Relaxed surfaces of ScZr6N8 (Fm-3m)

Miller indices refer to the conventional cell with roughly a = 9.1 Å. A slab's termination, or an adsorbate's site, needn't be the most stable one. Unless it was free, the lattice is the bulk crystal's, which may come from another functional.

A (100) slab with H added as an adsorbate (HN16Sc2Zr12), relaxed in r2SCAN with the first 15 atoms held:
31
Lattice="6.4191 0 0 0 6.4191 0 0 0 21.8929" pbc="T T F"
N 0 0 6.164
N 3.21 0 6.324
N 0 3.21 6.324
N 3.21 3.21 6.338
Zr 1.577 1.577 6.486
Zr 4.842 1.577 6.486
Zr 1.577 4.842 6.486
Zr 4.842 4.842 6.486
Zr 3.21 0 8.604
N 1.664 1.664 8.604
N 4.755 1.664 8.604
Zr 0 3.21 8.604
Sc 3.21 3.21 8.604
N 1.664 4.755 8.604
N 4.755 4.755 8.604
Zr 1.591 1.591 10.817
N 3.216 3.216 10.758
Zr 4.813 4.813 10.815
Zr 4.813 1.611 10.886
Zr 1.611 4.813 10.886
N 3.204 0.008 10.976
N 0.008 3.204 10.976
N 6.396 6.396 10.997
Zr 3.146 0.132 13.093
N 1.501 1.501 13.107
N 4.895 1.512 13.089
Zr 0.132 3.146 13.093
N 1.512 4.895 13.089
Sc 6.385 6.385 13.146
N 4.848 4.848 13.2
H 4.146 4.146 13.46
